Relaxed surfaces of Sr7Nb6O21 (R-3)

Miller indices refer to the conventional cell with roughly a = 5.7 Å, c = 48.4 Å. A slab's termination, or an adsorbate's site, needn't be the most stable one. Unless it was free, the lattice is the bulk crystal's, which may come from another functional.

A (0001) slab with N added as an adsorbate (1 N, 6 Nb, 21 O and 7 Sr atoms), relaxed in RPBE with the first 25 atoms held:
35
Lattice="5.7619 0 0 -2.8809 4.9899 0 0 0 30.5679" pbc="T T F"
Sr 0 0 6.904
O -1.168 2.14 7.078
O 1.611 2.909 7.078
O -0.444 4.931 7.078
Nb 0 3.327 7.902
Sr 2.881 1.663 8.94
O 0.271 1.653 9.402
O -1.585 3.928 9.402
O 1.314 4.399 9.402
Nb 0 0 10.479
Sr 0 3.327 11.51
O 1.485 0.702 11.723
O 4.411 0.935 11.723
O 2.746 3.353 11.723
Nb 2.881 1.663 12.866
Sr 0 0 14.034
O 2.881 0 14.034
O -1.44 2.495 14.034
O 1.44 2.495 14.034
Nb 0 3.327 15.202
O 0.135 1.637 16.345
O -1.531 4.055 16.345
O 1.396 4.288 16.345
Sr 2.881 1.663 16.558
Nb 0 0 17.589
O 1.552 0.584 18.534
O 4.442 1.057 18.556
O 2.626 3.285 18.551
Sr 0.032 3.37 19.122
Nb 2.934 1.814 20.2
N 3.621 0.073 20.886
O 1.208 2.041 20.859
O -1.721 3.105 20.94
Sr 0.171 0.146 21.794
O 3.246 0.662 22.11

A (0001) slab with N added as an adsorbate (1 N, 6 Nb, 21 O and 7 Sr atoms), relaxed in RPBE with the first 25 atoms held:
35
Lattice="5.7619 0 0 -2.8809 4.9899 0 0 0 30.5679" pbc="T T F"
Sr 0 0 6.904
O -1.168 2.14 7.078
O 1.611 2.909 7.078
O -0.444 4.931 7.078
Nb 0 3.327 7.902
Sr 2.881 1.663 8.94
O 0.271 1.653 9.402
O -1.585 3.928 9.402
O 1.314 4.399 9.402
Nb 0 0 10.479
Sr 0 3.327 11.51
O 1.485 0.702 11.723
O 4.411 0.935 11.723
O 2.746 3.353 11.723
Nb 2.881 1.663 12.866
Sr 0 0 14.034
O 2.881 0 14.034
O -1.44 2.495 14.034
O 1.44 2.495 14.034
Nb 0 3.327 15.202
O 0.135 1.637 16.345
O -1.531 4.055 16.345
O 1.396 4.288 16.345
Sr 2.881 1.663 16.558
Nb 0 0 17.589
O 4.439 1.084 18.54
O 2.58 3.336 18.498
O 1.581 0.554 18.581
Sr 0.019 3.281 19.041
Nb 2.917 1.651 20.262
O 1.172 2.071 20.816
O 0.928 4.893 20.849
O 4.006 3.02 20.85
Sr 0.322 0.094 21.81
N 3.01 0.486 21.918

A (0001) slab with N added as an adsorbate (1 N, 6 Nb, 21 O and 7 Sr atoms), relaxed in RPBE with the first 25 atoms held:
35
Lattice="5.7619 0 0 -2.8809 4.9899 0 0 0 30.5679" pbc="T T F"
Sr 0 0 6.904
O -1.168 2.14 7.078
O 1.611 2.909 7.078
O -0.444 4.931 7.078
Nb 0 3.327 7.902
Sr 2.881 1.663 8.94
O 0.271 1.653 9.402
O -1.585 3.928 9.402
O 1.314 4.399 9.402
Nb 0 0 10.479
Sr 0 3.327 11.51
O 1.485 0.702 11.723
O 4.411 0.935 11.723
O 2.746 3.353 11.723
Nb 2.881 1.663 12.866
Sr 0 0 14.034
O 2.881 0 14.034
O -1.44 2.495 14.034
O 1.44 2.495 14.034
Nb 0 3.327 15.202
O 0.135 1.637 16.345
O -1.531 4.055 16.345
O 1.396 4.288 16.345
Sr 2.881 1.663 16.558
Nb 0 0 17.589
O 4.42 1.081 18.454
O 2.635 3.372 18.566
O 1.532 0.688 18.668
Sr -0.005 3.192 19.106
Nb 2.905 1.451 20.207
O 0.802 4.826 20.699
O 4.104 2.693 20.901
O 1.299 2.38 21.22
N 1.732 1.151 21.8
Sr 2.762 4.434 21.828

A (0001) slab (6 Nb, 21 O and 7 Sr atoms), relaxed in RPBE with the first 25 atoms held:
34
Lattice="5.7619 0 0 -2.8809 4.9899 0 0 0 30.5679" pbc="T T F"
Sr 0 0 6.904
O -1.168 2.14 7.078
O 1.611 2.909 7.078
O -0.444 4.931 7.078
Nb 0 3.327 7.902
Sr 2.881 1.663 8.94
O 0.271 1.653 9.402
O -1.585 3.928 9.402
O 1.314 4.399 9.402
Nb 0 0 10.479
Sr 0 3.327 11.51
O 1.485 0.702 11.723
O 4.411 0.935 11.723
O 2.746 3.353 11.723
Nb 2.881 1.663 12.866
Sr 0 0 14.034
O 2.881 0 14.034
O -1.44 2.495 14.034
O 1.44 2.495 14.034
Nb 0 3.327 15.202
O 0.135 1.637 16.345
O -1.531 4.055 16.345
O 1.396 4.288 16.345
Sr 2.881 1.663 16.558
Nb 0 0 17.589
O 1.568 0.589 18.667
O 4.468 1.063 18.668
O 2.607 3.338 18.667
Sr 0.001 3.326 19.128
Nb 2.881 1.662 20.166
O 3.325 0.058 20.99
O 1.269 2.08 20.989
O 4.048 2.85 20.989
Sr -2.88 4.989 21.157

A (0001) slab with H added as an adsorbate (1 H, 6 Nb, 21 O and 7 Sr atoms), relaxed in RPBE with the first 25 atoms held:
35
Lattice="5.7619 0 0 -2.8809 4.9899 0 0 0 30.5679" pbc="T T F"
Sr 0 0 6.904
O -1.168 2.14 7.078
O 1.611 2.909 7.078
O -0.444 4.931 7.078
Nb 0 3.327 7.902
Sr 2.881 1.663 8.94
O 0.271 1.653 9.402
O -1.585 3.928 9.402
O 1.314 4.399 9.402
Nb 0 0 10.479
Sr 0 3.327 11.51
O 1.485 0.702 11.723
O 4.411 0.935 11.723
O 2.746 3.353 11.723
Nb 2.881 1.663 12.866
Sr 0 0 14.034
O 2.881 0 14.034
O -1.44 2.495 14.034
O 1.44 2.495 14.034
Nb 0 3.327 15.202
O 0.135 1.637 16.345
O -1.531 4.055 16.345
O 1.396 4.288 16.345
Sr 2.881 1.663 16.558
Nb 0 0 17.589
O 4.42 1.102 18.747
O 1.533 0.645 18.806
O 2.596 3.35 18.772
Sr 0.008 3.319 18.953
Nb 2.994 1.6 20.08
Sr -2.824 4.934 21.004
O 0.422 4.975 20.992
O 1.198 2.119 21.141
O 4.041 2.786 21.059
H 0.869 2.889 21.633

A (0001) slab with O added as an adsorbate (6 Nb, 22 O and 7 Sr atoms), relaxed in RPBE with the first 25 atoms held:
35
Lattice="5.7619 0 0 -2.8809 4.9899 0 0 0 30.5679" pbc="T T F"
Sr 0 0 6.904
O -1.168 2.14 7.078
O 1.611 2.909 7.078
O -0.444 4.931 7.078
Nb 0 3.327 7.902
Sr 2.881 1.663 8.94
O 0.271 1.653 9.402
O -1.585 3.928 9.402
O 1.314 4.399 9.402
Nb 0 0 10.479
Sr 0 3.327 11.51
O 1.485 0.702 11.723
O 4.411 0.935 11.723
O 2.746 3.353 11.723
Nb 2.881 1.663 12.866
Sr 0 0 14.034
O 2.881 0 14.034
O -1.44 2.495 14.034
O 1.44 2.495 14.034
Nb 0 3.327 15.202
O 0.135 1.637 16.345
O -1.531 4.055 16.345
O 1.396 4.288 16.345
Sr 2.881 1.663 16.558
Nb 0 0 17.589
O 1.652 0.346 18.436
O 4.636 1.258 18.436
O 2.354 3.386 18.436
Sr 0 3.327 19.755
O 3.788 0.083 21.425
O 1.059 1.668 21.425
O 3.797 3.239 21.425
Nb 2.881 1.663 21.886
Sr 0 0 22.758
O 2.881 1.663 23.707

A (0001) slab with O added as an adsorbate (6 Nb, 22 O and 7 Sr atoms), relaxed in RPBE with the first 25 atoms held:
35
Lattice="5.7619 0 0 -2.8809 4.9899 0 0 0 30.5679" pbc="T T F"
Sr 0 0 6.904
O -1.168 2.14 7.078
O 1.611 2.909 7.078
O -0.444 4.931 7.078
Nb 0 3.327 7.902
Sr 2.881 1.663 8.94
O 0.271 1.653 9.402
O -1.585 3.928 9.402
O 1.314 4.399 9.402
Nb 0 0 10.479
Sr 0 3.327 11.51
O 1.485 0.702 11.723
O 4.411 0.935 11.723
O 2.746 3.353 11.723
Nb 2.881 1.663 12.866
Sr 0 0 14.034
O 2.881 0 14.034
O -1.44 2.495 14.034
O 1.44 2.495 14.034
Nb 0 3.327 15.202
O 0.135 1.637 16.345
O -1.531 4.055 16.345
O 1.396 4.288 16.345
Sr 2.881 1.663 16.558
Nb 0 0 17.589
O 1.586 0.627 18.607
O 4.395 1.09 18.597
O 2.59 3.386 18.689
Sr 0.005 3.323 18.924
Nb 3.003 1.576 20.155
O 1.102 1.861 20.796
O -1.536 2.821 20.796
O 0.571 4.955 20.908
Sr 2.923 4.699 21.487
O 1.943 2.164 21.977

A (0001) slab with Cl added as an adsorbate (1 Cl, 6 Nb, 21 O and 7 Sr atoms), relaxed in RPBE with the first 25 atoms held:
35
Lattice="5.7619 0 0 -2.8809 4.9899 0 0 0 30.5679" pbc="T T F"
Sr 0 0 6.904
O -1.168 2.14 7.078
O 1.611 2.909 7.078
O -0.444 4.931 7.078
Nb 0 3.327 7.902
Sr 2.881 1.663 8.94
O 0.271 1.653 9.402
O -1.585 3.928 9.402
O 1.314 4.399 9.402
Nb 0 0 10.479
Sr 0 3.327 11.51
O 1.485 0.702 11.723
O 4.411 0.935 11.723
O 2.746 3.353 11.723
Nb 2.881 1.663 12.866
Sr 0 0 14.034
O 2.881 0 14.034
O -1.44 2.495 14.034
O 1.44 2.495 14.034
Nb 0 3.327 15.202
O 0.135 1.637 16.345
O -1.531 4.055 16.345
O 1.396 4.288 16.345
Sr 2.881 1.663 16.558
Nb 0 0 17.589
O 1.602 0.563 18.51
O 4.461 1.102 18.508
O 2.554 3.32 18.476
Sr 0.04 3.313 19.438
Nb 2.913 1.64 20.188
O 3.82 3.073 20.872
O 3.649 0.155 20.998
O 1.25 1.769 20.976
Sr 0.046 0.047 22.402
Cl -0.953 2.346 23.875

A (0001) slab with Cl added as an adsorbate (1 Cl, 6 Nb, 21 O and 7 Sr atoms), relaxed in RPBE with the first 25 atoms held:
35
Lattice="5.7619 0 0 -2.8809 4.9899 0 0 0 30.5679" pbc="T T F"
Sr 0 0 6.904
O -1.168 2.14 7.078
O 1.611 2.909 7.078
O -0.444 4.931 7.078
Nb 0 3.327 7.902
Sr 2.881 1.663 8.94
O 0.271 1.653 9.402
O -1.585 3.928 9.402
O 1.314 4.399 9.402
Nb 0 0 10.479
Sr 0 3.327 11.51
O 1.485 0.702 11.723
O 4.411 0.935 11.723
O 2.746 3.353 11.723
Nb 2.881 1.663 12.866
Sr 0 0 14.034
O 2.881 0 14.034
O -1.44 2.495 14.034
O 1.44 2.495 14.034
Nb 0 3.327 15.202
O 0.135 1.637 16.345
O -1.531 4.055 16.345
O 1.396 4.288 16.345
Sr 2.881 1.663 16.558
Nb 0 0 17.589
O 1.617 0.547 18.497
O 4.48 1.126 18.497
O 2.547 3.316 18.497
Sr 0 3.327 19.521
Nb 2.881 1.663 20.171
O 3.692 0.208 20.95
O 1.215 1.689 20.95
O 3.736 3.094 20.95
Sr 0 0 22.437
Cl 0 3.327 23.674

A (0001) slab with Cl added as an adsorbate (1 Cl, 6 Nb, 21 O and 7 Sr atoms), relaxed in RPBE with the first 25 atoms held:
35
Lattice="5.7619 0 0 -2.8809 4.9899 0 0 0 30.5679" pbc="T T F"
Sr 0 0 6.904
O -1.168 2.14 7.078
O 1.611 2.909 7.078
O -0.444 4.931 7.078
Nb 0 3.327 7.902
Sr 2.881 1.663 8.94
O 0.271 1.653 9.402
O -1.585 3.928 9.402
O 1.314 4.399 9.402
Nb 0 0 10.479
Sr 0 3.327 11.51
O 1.485 0.702 11.723
O 4.411 0.935 11.723
O 2.746 3.353 11.723
Nb 2.881 1.663 12.866
Sr 0 0 14.034
O 2.881 0 14.034
O -1.44 2.495 14.034
O 1.44 2.495 14.034
Nb 0 3.327 15.202
O 0.135 1.637 16.345
O -1.531 4.055 16.345
O 1.396 4.288 16.345
Sr 2.881 1.663 16.558
Nb 0 0 17.589
O 1.59 0.587 18.52
O 4.459 1.084 18.52
O 2.594 3.319 18.52
Sr 0 3.327 19.325
Nb 2.881 1.663 20.176
O 3.492 0.112 20.955
O 1.232 1.909 20.955
O 3.919 2.968 20.955
Sr 0 0 22.133
Cl 0 0 24.812
